Relaxed surfaces of Sr4Ag3As3I2 (R3m)

Miller indices refer to the conventional cell with roughly a = 4.5 Å, c = 58.5 Å. A slab's termination, or an adsorbate's site, needn't be the most stable one. Unless it was free, the lattice is the bulk crystal's, which may come from another functional.

A (0001) slab (3 Ag, 3 As, 2 I and 4 Sr atoms), relaxed in RPBE:
12
Lattice="4.504 0 0 -2.252 3.9006 0 0 0 31.8965" pbc="T T F"
I 0 0 7.378
Sr 2.252 1.3 9.388
Ag 0 0 11.579
As 0 2.6 11.574
Sr 2.252 1.3 13.76
As 0 0 15.948
Ag 0 2.6 15.947
Sr 2.252 1.3 18.135
Ag 0 0 20.317
As 0 2.6 20.322
Sr 2.252 1.3 22.508
I 0 0 24.519

A (0001) slab with OH added as an adsorbate (9 Ag, 9 As, 1 H, 6 I, 1 O and 12 Sr atoms), relaxed in RPBE with the first 21 atoms held:
38
Lattice="0 7.8011 0 -6.756 3.9006 0 0 0 31.8965" pbc="T T F"
I 0 0 6.128
I -2.252 3.901 6.128
I -4.504 7.801 6.128
Sr -2.252 1.3 8.138
Sr -4.504 5.201 8.138
Sr 0 5.201 8.138
Ag 0 0 10.329
As -4.504 2.6 10.324
As 0 2.6 10.324
Ag -2.252 3.901 10.329
As -2.252 6.501 10.324
Ag -4.504 7.801 10.329
Sr -2.252 1.3 12.51
Sr -4.504 5.201 12.51
Sr 0 5.201 12.51
As 0 0 14.698
Ag -4.504 2.6 14.697
Ag 0 2.6 14.697
As -2.252 3.901 14.698
Ag -2.252 6.501 14.697
As -4.504 7.801 14.698
Sr -2.229 1.287 16.96
Sr -4.504 5.227 16.96
Sr -0.022 5.188 16.96
As -4.504 2.6 18.765
As 0 2.6 19.158
Ag -6.745 3.894 19.196
Ag -2.263 3.894 19.196
As -2.252 6.501 19.158
Ag -4.504 7.814 19.196
Sr -2.427 1.401 21.683
Sr -4.504 4.998 21.683
Sr -6.581 9.202 21.683
O -4.504 2.6 22.037
H -4.504 2.6 23.015
I -0.276 0.16 23.698
I -1.976 4.06 23.698
I -4.504 7.482 23.698

A (0001) slab with O2H added as an adsorbate (9 Ag, 9 As, 1 H, 6 I, 2 O and 12 Sr atoms), relaxed in RPBE with the first 21 atoms held:
39
Lattice="0 7.8011 0 -6.756 3.9006 0 0 0 31.8965" pbc="T T F"
I 0 0 6.128
I -2.252 3.901 6.128
I -4.504 7.801 6.128
Sr -2.252 1.3 8.138
Sr -4.504 5.201 8.138
Sr 0 5.201 8.138
Ag 0 0 10.329
As -4.504 2.6 10.324
As 0 2.6 10.324
Ag -2.252 3.901 10.329
As -2.252 6.501 10.324
Ag -4.504 7.801 10.329
Sr -2.252 1.3 12.51
Sr -4.504 5.201 12.51
Sr 0 5.201 12.51
As 0 0 14.698
Ag -4.504 2.6 14.697
Ag 0 2.6 14.697
As -2.252 3.901 14.698
Ag -2.252 6.501 14.697
As -4.504 7.801 14.698
Sr -0.024 5.188 16.949
Sr -2.225 1.286 16.961
Sr -4.503 5.232 16.961
As -4.516 10.395 18.761
Ag -6.74 3.927 19.199
Ag -2.279 3.886 19.192
As -6.751 6.518 19.152
As -2.236 6.498 19.152
Ag -4.474 7.803 19.198
Sr -6.632 9.174 21.455
O -4.539 10.386 21.735
Sr -2.404 1.447 21.823
Sr -4.455 5.002 21.821
O -4.194 2.784 23.216
I -1.682 4.234 23.714
I -4.513 7.452 23.743
I -0.307 7.972 23.739
H -4.936 10.158 23.707

A (0001) slab (9 Ag, 9 As, 6 I and 12 Sr atoms), relaxed in RPBE with the first 21 atoms held:
36
Lattice="0 7.8011 0 -6.756 3.9006 0 0 0 31.8965" pbc="T T F"
I 0 0 6.128
I -2.252 3.901 6.128
I -4.504 7.801 6.128
Sr -2.252 1.3 8.138
Sr -4.504 5.201 8.138
Sr 0 5.201 8.138
Ag 0 0 10.329
As -4.504 2.6 10.324
As 0 2.6 10.324
Ag -2.252 3.901 10.329
As -2.252 6.501 10.324
Ag -4.504 7.801 10.329
Sr -2.252 1.3 12.51
Sr -4.504 5.201 12.51
Sr 0 5.201 12.51
As 0 0 14.698
Ag -4.504 2.6 14.697
Ag 0 2.6 14.697
As -2.252 3.901 14.698
Ag -2.252 6.501 14.697
As -4.504 7.801 14.698
Sr -2.251 1.301 16.888
Sr -4.503 5.202 16.888
Sr -6.754 9.102 16.889
As -4.503 2.601 19.074
Ag -6.755 3.9 19.078
Ag -2.25 3.902 19.075
As -6.755 6.501 19.073
As -2.251 6.502 19.073
Ag -4.504 7.802 19.077
Sr -2.251 1.302 21.268
Sr -4.502 5.2 21.268
Sr 0 5.201 21.271
I -0.001 0.001 23.279
I -2.253 3.9 23.282
I -4.503 7.8 23.279
